Relaxed surfaces of Ag2YZn2V3O12 (I41/acd)

Miller indices refer to the conventional cell with roughly a = 12.4 Å, c = 12.4 Å. A slab's termination, or an adsorbate's site, needn't be the most stable one. Unless it was free, the lattice is the bulk crystal's, which may come from another functional.

A (110) slab (16 Ag, 96 O, 24 V, 8 Y and 16 Zn atoms), relaxed in r2SCAN with the first 102 atoms held:
160
Lattice="10.7768 0 0 -3.6015 10.1572 0 0 0 34.51" pbc="T T F"
O -1.248 4.167 12.01
O 3.035 5.99 12.01
O 1.102 0.029 12.051
O 0.684 10.129 12.051
Y 8.083 0 12.434
V -0.9 2.539 12.434
Y 0.893 5.079 12.434
V 2.687 7.618 12.434
O 6.841 3.588 12.816
O 5.723 6.569 12.816
O 0.75 2.755 12.857
O 1.037 7.402 12.857
Ag 4.543 4.404 13.464
Ag 8.021 5.753 13.464
V 4.547 0.595 13.604
V -2.76 9.563 13.604
O 8.879 1.862 13.657
O 3.684 8.295 13.657
O 6.275 0.865 13.796
O 3.659 2.029 13.75
O -1.872 8.128 13.75
O 6.289 9.292 13.796
O 2.2 4.568 14.409
O -0.413 5.59 14.409
Zn 1.794 2.539 14.634
Zn 7.182 2.539 14.634
Zn -0.007 7.618 14.634
Zn 5.381 7.618 14.634
O 1.388 0.511 14.859
O 0.399 9.646 14.859
O -0.071 3.05 15.518
O 8.09 4.213 15.473
O 4.474 5.944 15.473
O 1.858 7.108 15.518
O 5.485 3.217 15.611
O 7.078 6.941 15.611
V -0.959 4.484 15.665
V 2.746 5.673 15.665
Ag 9.821 0.675 15.804
Ag 2.742 9.482 15.804
O 2.838 2.323 16.411
O -1.051 7.834 16.411
O 7.524 1.491 16.452
O 5.04 8.666 16.452
Y 2.694 0 16.835
V 4.488 2.539 16.835
Y 6.282 5.079 16.835
V -2.701 7.618 16.835
O -0.698 5.107 17.217
O 2.485 5.05 17.217
O 4.836 0.912 17.258
O -3.049 9.246 17.258
Ag 0.838 3.214 17.865
Ag 0.948 6.943 17.865
V 8.024 1.945 18.005
V 4.54 8.212 18.005
O 4.793 3.706 18.058
O 7.771 6.452 18.058
O 9.672 1.587 18.151
O 7.702 3.664 18.197
O 4.862 6.493 18.197
O 2.891 8.57 18.151
O 1.776 1.061 18.811
O 0.011 9.096 18.811
Zn 0 0 19.035
Zn 5.388 0 19.035
Zn -1.801 5.079 19.035
Zn 3.588 5.079 19.035
O 7.164 1.061 19.26
O 5.399 9.096 19.26
O 4.284 1.587 19.919
O 2.313 3.664 19.874
O -0.526 6.493 19.874
O -2.497 8.57 19.919
O -0.595 3.706 20.012
O 2.382 6.452 20.012
V 2.635 1.945 20.066
V -0.849 8.212 20.066
Ag 6.227 3.214 20.205
Ag 6.337 6.943 20.205
O 10.224 0.912 20.812
O 2.339 9.246 20.812
O 4.69 5.107 20.853
O 7.874 5.05 20.853
Y 8.083 0 21.236
V -0.9 2.539 21.236
Y 0.893 5.079 21.236
V 2.687 7.618 21.236
O 2.135 1.491 21.618
O -0.348 8.666 21.618
O 8.226 2.323 21.659
O 4.338 7.834 21.659
Ag 4.433 0.675 22.266
Ag -2.646 9.482 22.266
V 4.429 4.484 22.406
V 8.134 5.673 22.406
O 0.097 3.217 22.459
O 1.69 6.941 22.459
O 5.317 3.05 22.552
O 2.701 4.213 22.598
O -0.915 5.944 22.598
O 7.247 7.108 22.552
O 1.711 3.441 7.856
O 0.076 6.717 7.856
Ag 8.485 2.165 9.128
Ag 4.078 7.992 9.128
V 0.924 3.102 9.193
O -0.709 3.749 9.156
O 2.496 6.408 9.156
V 0.863 7.055 9.193
O 0.937 1.335 9.411
O 0.85 8.822 9.411
O 7.318 3.976 10.148
O 5.245 6.181 10.148
Zn 3.495 5.034 10.217
Zn -1.708 5.123 10.217
Zn 0.015 0.06 10.403
Zn 1.772 10.097 10.403
O 1.808 3.928 10.562
O -0.021 6.229 10.562
O 6.621 1.356 10.89
O 4.688 3.5 10.909
O 7.876 6.657 10.909
O 5.943 8.801 10.89
O 9.474 1.397 11.203
V 6.337 3.135 11.219
V 6.227 7.022 11.219
O 3.089 8.76 11.203
Ag 2.745 1.853 11.257
Ag -0.958 8.304 11.257
O 6.706 0.45 23.195
O 5.858 9.708 23.195
Zn 1.835 2.495 23.288
Zn -0.048 7.662 23.288
Zn 7.147 2.4 23.552
O 7.579 4.522 23.614
O 4.984 5.635 23.614
Zn 5.417 7.757 23.552
O 0.985 1.028 24.425
O 3.452 2.004 24.405
O -1.665 8.153 24.405
O 0.802 9.129 24.425
V 9.972 0.662 24.514
O 8.988 2.088 24.456
O 3.576 8.069 24.456
V 2.591 9.495 24.514
O 6.072 2.806 25.304
Y 6.282 5.079 25.334
O 6.492 7.352 25.304
Ag 9.3 3.985 25.376
Ag 3.263 6.172 25.376
Y 2.694 0 25.522
V 4.385 2.625 25.723
V -2.598 7.532 25.723
O 6.4 0.05 25.915
O 6.164 10.107 25.915
O 4.117 4.299 26.113
O 8.447 5.858 26.113
O 3.907 1.459 26.838
O -2.12 8.699 26.838

A (110) slab (16 Ag, 96 O, 24 V, 8 Y and 16 Zn atoms), relaxed in r2SCAN with the first 84 atoms held:
160
Lattice="10.7768 0 0 -3.6015 10.1572 0 0 0 32.9041" pbc="T T F"
Zn 0 0 12.051
Zn 5.388 0 12.051
Zn -1.801 5.079 12.051
Zn 3.588 5.079 12.051
O 1.812 4.018 12.276
O -0.025 6.139 12.276
O 6.663 1.415 12.889
O 4.692 3.491 12.935
O 7.872 6.666 12.935
O 5.901 8.742 12.889
O 9.571 1.373 13.028
O 2.992 8.784 13.028
V 6.341 3.134 13.081
V 6.223 7.023 13.081
Ag 2.749 1.864 13.221
Ag -0.962 8.293 13.221
O -1.248 4.167 13.828
O 3.035 5.99 13.828
O 1.102 0.029 13.869
O 0.684 10.129 13.869
Y 8.083 0 14.252
V -0.9 2.539 14.252
Y 0.893 5.079 14.252
V 2.687 7.618 14.252
O 6.841 3.588 14.634
O 5.723 6.569 14.634
O 0.75 2.755 14.675
O 1.037 7.402 14.675
Ag 4.543 4.404 15.282
Ag 8.021 5.753 15.282
V 4.547 0.595 15.422
V -2.76 9.563 15.422
O 8.879 1.862 15.475
O 3.684 8.295 15.475
O 6.275 0.865 15.614
O 3.659 2.029 15.568
O -1.872 8.128 15.568
O 6.289 9.292 15.614
O 2.2 4.568 16.227
O -0.413 5.59 16.227
Zn 1.794 2.539 16.452
Zn 7.182 2.539 16.452
Zn -0.007 7.618 16.452
Zn 5.381 7.618 16.452
O 1.388 0.511 16.677
O 0.399 9.646 16.677
O -0.071 3.05 17.336
O 8.09 4.213 17.29
O 4.474 5.944 17.29
O 1.858 7.108 17.336
O 5.485 3.217 17.429
O 7.078 6.941 17.429
V -0.959 4.484 17.482
V 2.746 5.673 17.482
Ag 9.821 0.675 17.622
Ag 2.742 9.482 17.622
O 2.838 2.323 18.229
O -1.051 7.834 18.229
O 7.524 1.491 18.27
O 5.04 8.666 18.27
Y 2.694 0 18.653
V 4.488 2.539 18.653
Y 6.282 5.079 18.653
V -2.701 7.618 18.653
O -0.698 5.107 19.035
O 2.485 5.05 19.035
O 4.836 0.912 19.076
O -3.049 9.246 19.076
Ag 0.838 3.214 19.683
Ag 0.948 6.943 19.683
V 8.024 1.945 19.823
V 4.54 8.212 19.823
O 4.793 3.706 19.876
O 7.771 6.452 19.876
O 9.672 1.587 19.969
O 7.702 3.664 20.015
O 4.862 6.493 20.015
O 2.891 8.57 19.969
O 1.776 1.061 20.628
O 0.011 9.096 20.628
Zn 0 0 20.853
Zn 5.388 0 20.853
Zn -1.801 5.079 20.853
Zn 3.588 5.079 20.853
O 1.805 9.584 7.972
O 4.443 9.037 8.067
O 0.24 0.519 8.176
O 8.347 1.111 8.237
Zn 4.749 7.291 8.183
O 4.854 5.569 8.349
O 3.508 1.955 8.422
O 7.833 4.543 8.371
Ag -1.033 5.37 8.386
Ag 2.861 4.815 8.629
O -1.254 8.693 8.648
V 6.736 0.155 8.745
Zn 0.627 8.395 8.794
V 5.949 10.085 8.759
O 6.715 8.106 8.927
O 6.181 1.903 9.069
Ag 8.891 2.871 9.323
O 0.606 6.481 9.272
Y 2.01 0.733 9.433
O 1.469 3.368 9.474
V 4.593 2.216 9.677
V -2.51 7.953 9.668
Y 6.437 5.018 9.81
O 4.523 3.781 10.321
O 8.374 6.418 10.343
O 3.063 9.83 10.319
O 9.504 0.012 10.41
O 4.042 1.062 10.836
O -2.367 9.071 10.936
V 0.876 3.223 11.03
O -0.736 3.733 11.032
V 0.932 6.84 10.969
Ag 4.369 8.126 10.965
O 0.765 8.53 11.024
O 2.573 6.495 11.104
O 1.052 1.51 11.274
O 7.222 4.012 11.841
O 5.355 6.18 11.792
O 7.156 1.102 21.112
O 5.421 9.09 21.063
O -0.749 6.589 21.631
O 4.374 1.416 21.8
V 2.733 1.761 21.935
Ag 6.17 3.048 21.939
O 2.566 3.452 21.88
V -0.925 8.301 21.874
O -2.536 8.812 21.872
O -0.566 3.992 21.968
O 2.241 6.141 22.068
O 7.703 5.09 22.494
O 10.175 1.339 22.561
O 4.864 4.751 22.585
O 2.723 8.86 22.583
Y 4.636 10.096 23.094
V -0.71 2.874 23.236
V 2.792 7.295 23.227
O -0.332 8.446 23.43
Y 0.21 5.812 23.471
O 2.407 1.402 23.632
Ag 7.09 7.95 23.581
O 4.38 6.981 23.835
O 8.515 3.027 23.977
Zn 2.428 3.316 24.11
V 7.75 5.007 24.145
V 4.936 5.233 24.159
O 0.547 3.615 24.256
Ag 1.061 9.893 24.275
Ag 0.768 0.292 24.518
O 1.707 7.033 24.482
O 6.032 9.621 24.533
O 6.655 0.49 24.555
Zn 6.549 2.212 24.721
O -1.561 5.598 24.728
O 6.547 6.19 24.667
O 6.244 3.959 24.837
O 3.606 4.506 24.933

A (101) slab (16 Ag, 96 O, 24 V, 8 Y and 16 Zn atoms), relaxed in r2SCAN with the first 80 atoms held:
160
Lattice="10.7768 0 0 3.5877 10.1621 0 0 0 32.293" pbc="T T F"
O 9.087 8.814 12.049
Zn 3.601 2.548 12.147
Zn 8.99 2.548 12.147
O 7.261 6.608 12.148
Zn 5.395 7.629 12.147
Zn 10.784 7.629 12.147
O 3.53 8.65 12.147
O 12.481 6.444 12.246
O 4.807 1.015 12.848
O 7.715 1.115 12.954
O 4.704 4.137 13.031
O 7.887 4.108 13.081
Ag 0.852 0.603 13.178
Y 11.684 4.454 13.247
O 9.876 6.066 13.178
O 6.439 9.06 13.222
V 8.09 9.535 13.247
V 8.148 5.764 13.317
O 2.327 2.567 13.792
O 10.195 2.708 13.825
O 4.989 6.81 14.016
O 11.125 8.68 13.964
V 8.038 0.089 14.347
Ag 6.241 2.629 14.347
V 4.443 5.17 14.347
Ag 13.423 7.71 14.347
O 9.686 0.037 14.729
O 2.715 5.201 14.677
O 7.602 6.299 14.902
O 8.438 9.088 14.869
V 2.649 1.874 15.377
V 9.89 3.185 15.446
Y 6.296 8.266 15.446
O 1.79 0.345 15.515
O 10.887 4.583 15.471
Ag 9.945 7.036 15.516
O 4.298 1.569 15.613
O 7.178 0.734 15.74
O 5.331 4.58 15.662
O 8.24 3.444 15.845
O 4.154 8.177 16.448
Zn 0.014 0.01 16.546
Zn 5.402 0.01 16.546
O 2.149 2.992 16.546
Zn 1.808 5.091 16.546
Zn 7.196 5.091 16.546
O 12.243 7.19 16.546
O 10.238 2.004 16.645
O 6.152 6.738 17.247
O 9.061 5.601 17.43
O 7.214 9.447 17.353
O 10.094 8.613 17.479
Y 8.096 1.916 17.646
Ag 4.447 3.146 17.577
O 3.505 5.599 17.621
V 4.502 6.997 17.646
O 12.602 9.836 17.577
V 11.743 8.307 17.716
O 5.955 1.093 18.224
O 6.79 3.883 18.191
O 11.677 4.98 18.415
O 4.706 10.144 18.363
Ag 0.969 2.471 18.746
V 9.949 5.011 18.746
Ag 8.151 7.552 18.746
V 6.354 10.092 18.746
O 3.267 1.502 19.128
O 9.403 3.372 19.076
O 4.197 7.474 19.267
O 12.065 7.615 19.301
V 6.303 0.647 19.845
V 6.244 4.417 19.776
Y 2.708 5.728 19.845
O 7.953 1.122 19.87
O 4.516 4.116 19.914
Ag 13.54 9.579 19.915
O 6.505 6.073 20.012
O 9.688 6.045 20.061
O 6.677 9.067 20.139
O 9.585 9.166 20.244
O 9.418 8.877 6.846
Ag 7.684 7.806 7.048
O 6.07 6.643 7.524
Zn 5.43 0.306 7.64
O 4.818 2.087 7.656
O 7.478 3.257 7.78
Zn 6.844 5.014 8.054
O 9.718 1.703 8.327
O 2.055 0.035 8.369
Zn 0.246 0.443 8.488
O 10.412 4.705 8.497
Zn 12.238 4.628 8.575
Ag 10.016 7.851 8.604
O 2.526 3.113 8.697
O 4.857 4.666 8.737
O 7.095 0.668 8.763
V 8.091 2.061 8.785
V 4.258 3.064 8.883
Y 4.626 7.066 8.977
O 2.404 6.107 9.396
O 3.23 8.946 9.377
O 8.169 9.967 9.608
O 8.026 5.221 9.715
V 6.481 9.893 9.853
V 9.686 5.163 9.994
Ag 0.878 2.4 10.278
O 5.928 8.303 10.316
O 4.798 2.481 10.449
O 10.319 6.7 10.377
O 7.822 2.417 10.475
Y 6.336 0.613 10.984
O 2.483 0.869 11.048
V 13.4 9.456 10.966
V 2.719 5.734 11.064
O 4.36 6.182 11.126
O 11.708 9.167 11.09
O 10.082 0.964 11.195
Ag 6.294 4.412 11.177
O 10.243 4.033 11.27
O 2.412 4.085 11.437
Zn 3.607 2.523 20.93
Zn 8.994 2.501 20.899
O 1.995 3.736 20.899
O 5.293 1.39 20.998
O 10.887 1.472 21.018
O 7.149 3.601 20.956
Zn 5.366 7.687 20.999
Zn 10.846 7.654 21.054
O 11.983 6.097 21.667
O 4.138 6.186 21.726
O 10.032 3.918 21.906
Ag 8.099 5.678 21.868
V 11.679 4.458 22.027
O 4.289 9.166 21.956
O 11.829 9.199 21.957
Y 8.121 9.488 22.009
O 2.787 0.93 22.08
V 1.015 0.63 22.194
O 9.44 7.444 22.636
O 6.623 7.966 22.664
O 8.39 1.824 22.839
O 4.175 3.595 22.928
Ag 6.204 2.653 22.998
V 7.84 0.098 23.214
V 4.298 5.315 23.206
O 6.11 0.113 23.383
O 11.932 3.979 23.622
O 0.498 1.239 23.737
Y 9.9 2.988 23.937
O 5.906 5.662 23.944
Ag 2.718 2.285 24.12
O 3.167 5.855 24.249
V 9.452 6.779 24.285
V 6.402 7.341 24.27
O 9.268 5.06 24.363
Ag 13.127 7.846 24.528
O 12.214 9.85 24.605
O 10.8 7.212 25.045
O 5.254 8.155 25.029
O 7.971 7.488 25.071

A (100) slab (16 Ag, 96 O, 24 V, 8 Y and 16 Zn atoms), relaxed in r2SCAN with the first 64 atoms held:
160
Lattice="12.436 0 0 0 12.448 0 0 0 28.5454" pbc="T T F"
Zn 0 0 12.22
Zn 6.218 0 12.22
V 1.554 3.112 12.22
Y 4.663 3.112 12.22
V 7.772 3.112 12.22
Y 10.881 3.112 12.22
Zn 0 6.224 12.22
Zn 6.218 6.224 12.22
Y 1.554 9.336 12.22
V 4.663 9.336 12.22
Y 7.772 9.336 12.22
V 10.881 9.336 12.22
O 4.327 0.752 12.654
O 10.545 5.472 12.654
O 8.109 6.976 12.654
O 1.891 11.696 12.654
O 0.426 1.947 12.785
O 6.644 4.277 12.785
O 12.01 8.171 12.785
O 5.792 10.501 12.785
O 8.901 2.546 13.384
O 2.683 3.678 13.384
O 3.535 8.77 13.384
O 9.753 9.901 13.384
V 3.109 0 13.677
V 9.327 6.224 13.677
Ag 9.327 0 13.874
Ag 3.109 6.224 13.874
O 6.877 0.66 14.13
O 0.659 5.564 14.13
O 5.559 6.884 14.13
O 11.777 11.788 14.13
O 5 2.678 14.58
O 11.218 3.546 14.58
O 7.436 8.902 14.58
O 1.218 9.77 14.58
O 2.45 1.201 14.671
O 8.668 5.023 14.671
O 9.986 7.425 14.671
O 3.768 11.247 14.671
Ag 0 1.458 15.332
V 6.218 1.655 15.332
Zn 3.109 3.112 15.332
Zn 9.327 3.112 15.332
V 0 4.569 15.332
Ag 6.218 4.766 15.332
Ag 0 7.682 15.332
V 6.218 7.879 15.332
Zn 3.109 9.336 15.332
Zn 9.327 9.336 15.332
V 0 10.793 15.332
Ag 6.218 10.99 15.332
O 9.986 1.201 15.992
O 3.768 5.023 15.992
O 2.45 7.425 15.992
O 8.668 11.247 15.992
O 7.436 2.678 16.083
O 1.218 3.546 16.083
O 5 8.902 16.083
O 11.218 9.77 16.083
O 5.559 0.66 16.533
O 11.777 5.564 16.533
O 6.877 6.884 16.533
O 0.659 11.788 16.533
Ag 9.327 0 7.553
O 11.356 0.991 7.642
O 5.138 5.233 7.642
Ag 3.109 6.224 7.553
O 1.08 7.215 7.642
O 7.298 11.457 7.642
O 1.174 2.624 8.293
O 7.392 3.6 8.293
O 11.262 8.848 8.293
O 5.044 9.824 8.293
V 12.186 1.805 8.825
V 5.968 4.419 8.825
V 0.25 8.029 8.825
V 6.468 10.643 8.825
Zn 8.945 2.978 9.217
Zn 2.727 3.246 9.217
Zn 3.491 9.202 9.217
Zn 9.709 9.47 9.217
Ag 5.438 1.215 9.413
Ag 11.656 5.009 9.413
Ag 6.998 7.439 9.413
Ag 0.78 11.233 9.413
O 10.962 2.975 9.526
O 4.744 3.249 9.526
O 1.474 9.199 9.526
O 7.692 9.473 9.526
O 8.589 1.131 9.736
O 2.371 5.093 9.736
O 3.847 7.355 9.736
O 10.065 11.317 9.736
O 0.269 0.723 10.074
O 6.487 5.501 10.074
O 12.167 6.947 10.074
O 5.949 11.725 10.074
Ag 3.109 0 10.57
Ag 9.327 6.224 10.57
V 9.327 0 10.754
V 3.109 6.224 10.754
O 2.656 2.463 11.056
O 8.874 3.761 11.056
O 9.78 8.687 11.056
O 3.562 9.985 11.056
O 6.638 1.962 11.618
O 0.42 4.262 11.618
O 5.798 8.186 11.618
O 12.016 10.486 11.618
O 10.519 0.829 11.732
O 4.301 5.395 11.732
O 1.917 7.052 11.732
O 8.135 11.619 11.732
Ag 3.109 0 17.012
V 9.327 0 17.035
V 3.109 6.224 17.035
Ag 9.327 6.224 17.012
O 3.563 2.543 17.245
O 9.781 3.681 17.245
O 8.873 8.767 17.245
O 2.655 9.905 17.245
O 8.093 0.711 18.01
O 11.989 1.89 18.003
O 5.771 4.334 18.003
O 1.875 5.513 18.01
O 4.343 6.935 18.01
O 0.447 8.114 18.003
O 6.665 10.558 18.003
O 10.561 11.737 18.01
Zn 6.133 0.042 18.421
Y 1.601 3.12 18.427
Y 7.819 3.104 18.427
Zn 12.351 6.182 18.421
Zn 6.303 6.266 18.421
Y 4.617 9.328 18.427
Y 10.835 9.344 18.427
Zn 0.085 12.406 18.421
V 4.668 3.093 18.495
V 10.886 3.131 18.495
V 7.768 9.317 18.495
V 1.55 9.355 18.495
O 1.811 0.869 18.951
O 5.884 1.952 19.019
O 12.102 4.272 19.019
O 8.029 5.355 18.951
O 10.625 7.093 18.951
O 6.552 8.176 19.019
O 0.334 10.496 19.019
O 4.407 11.579 18.951
O 9.748 2.618 19.579
O 3.53 3.606 19.579
O 2.688 8.842 19.579
O 8.906 9.83 19.579
V 3.109 0 19.999
V 9.327 6.224 19.999
O 3.828 1.091 20.947
O 10.046 5.133 20.947
O 8.608 7.315 20.947
O 2.39 11.357 20.947

A (001) slab (16 Ag, 96 O, 24 V, 8 Y and 16 Zn atoms), relaxed in r2SCAN with the first 68 atoms held:
160
Lattice="12.448 0 0 0 12.448 0 0 0 28.5281" pbc="T T F"
Zn 0 0 11.977
Zn 6.224 0 11.977
Ag 9.336 1.458 11.977
V 3.112 1.655 11.977
V 9.336 4.569 11.977
Ag 3.112 4.766 11.977
Zn 0 6.224 11.977
Zn 6.224 6.224 11.977
Ag 9.336 7.682 11.977
V 3.112 7.879 11.977
V 9.336 10.793 11.977
Ag 3.112 10.99 11.977
O 6.79 1.947 12.403
O 5.658 4.277 12.403
O 11.882 8.171 12.403
O 0.566 10.501 12.403
O 4.313 0.66 12.636
O 8.135 5.564 12.636
O 1.911 6.884 12.636
O 10.537 11.788 12.636
O 2.36 2.678 13.195
O 10.088 3.546 13.195
O 3.864 8.902 13.195
O 8.584 9.77 13.195
Y 0 3.112 13.532
V 6.224 3.112 13.532
V 0 9.336 13.532
Y 6.224 9.336 13.532
O 0.434 0.752 13.868
O 12.014 5.472 13.868
O 5.79 6.976 13.868
O 6.658 11.696 13.868
O 8.676 1.201 14.427
O 3.772 5.023 14.427
O 9.996 7.425 14.427
O 2.452 11.247 14.427
O 5.059 2.546 14.66
O 7.389 3.678 14.66
O 1.165 8.77 14.66
O 11.283 9.901 14.66
V 1.457 0 15.086
Ag 4.57 0 15.086
V 7.681 0 15.086
Ag 10.794 0 15.086
Zn 3.112 3.112 15.086
Zn 9.336 3.112 15.086
Ag 1.654 6.224 15.086
V 4.767 6.224 15.086
Ag 7.878 6.224 15.086
V 10.991 6.224 15.086
Zn 3.112 9.336 15.086
Zn 9.336 9.336 15.086
O 11.283 2.546 15.512
O 1.165 3.678 15.512
O 7.389 8.77 15.512
O 5.059 9.901 15.512
O 2.452 1.201 15.745
O 9.996 5.023 15.745
O 3.772 7.425 15.745
O 8.676 11.247 15.745
O 6.658 0.752 16.304
O 5.79 5.472 16.304
O 12.014 6.976 16.304
O 0.434 11.696 16.304
V 0 3.112 16.641
Y 6.224 3.112 16.641
Y 0 9.336 16.641
V 6.224 9.336 16.641
O 5.842 0.033 7.557
O 6.606 6.191 7.557
O 0.382 6.257 7.557
O 12.066 12.415 7.557
O 4.121 2.041 8.284
O 8.327 4.183 8.284
O 2.103 8.265 8.284
O 10.344 10.407 8.284
V 4.787 0.49 8.7
V 7.661 5.734 8.7
V 1.437 6.714 8.7
V 11.011 11.958 8.7
Ag 1.625 0.284 8.763
Ag 10.823 5.94 8.763
Ag 4.599 6.508 8.763
Ag 7.849 12.164 8.763
O 9.841 0.855 9.006
Zn 9.481 2.794 9.048
Zn 2.967 3.43 9.048
O 2.607 5.369 9.006
O 8.831 7.079 9.006
Zn 9.191 9.018 9.048
Zn 3.257 9.654 9.048
O 3.617 11.593 9.006
O 1.25 2.572 9.361
O 11.198 3.652 9.361
O 4.974 8.796 9.361
O 7.474 9.876 9.361
O 5.855 0.887 10.095
O 6.593 5.337 10.095
O 0.369 7.111 10.095
O 12.079 11.561 10.095
V 0 3.112 10.367
V 6.224 9.336 10.367
Y 6.224 3.112 10.488
Y 0 9.336 10.488
O 3.88 2.79 10.834
O 8.568 3.434 10.834
O 2.344 9.014 10.834
O 10.104 9.657 10.834
O 1.935 0.641 11.326
O 10.513 5.583 11.326
O 4.289 6.865 11.326
O 8.159 11.807 11.326
O 11.88 1.926 11.517
O 0.568 4.298 11.517
O 6.792 8.15 11.517
O 5.656 10.522 11.517
O 8.699 2.571 17.108
O 3.749 3.653 17.108
O 9.973 8.795 17.108
O 2.475 9.877 17.108
O 10.625 0.57 17.474
O 1.823 5.654 17.474
O 8.047 6.794 17.474
O 4.401 11.878 17.474
O 0.513 1.935 17.83
O 11.935 4.289 17.83
O 5.711 8.159 17.83
O 6.737 10.513 17.83
Zn 6.396 0.114 18.111
Zn 6.052 6.11 18.111
Zn 12.276 6.338 18.111
Zn 0.172 12.334 18.111
V 9.451 1.467 18.276
V 2.997 4.757 18.276
V 9.221 7.691 18.276
V 3.227 10.981 18.276
Ag 3.29 1.668 18.419
Ag 9.158 4.556 18.419
Ag 2.934 7.892 18.419
Ag 9.514 10.78 18.419
O 5.698 1.866 18.533
O 6.75 4.358 18.533
O 0.526 8.09 18.533
O 11.922 10.582 18.533
O 8.287 0.32 18.822
O 4.161 5.904 18.822
O 10.385 6.544 18.822
O 2.063 12.128 18.822
O 10.445 2.305 19.473
O 2.003 3.919 19.473
O 8.227 8.529 19.473
O 4.221 10.142 19.473
Y 0 3.112 19.598
Y 6.224 9.336 19.598
V 6.224 3.112 19.802
V 0 9.336 19.802
O 7.491 2.643 20.695
O 4.957 3.581 20.695
O 11.181 8.867 20.695
O 1.267 9.805 20.695
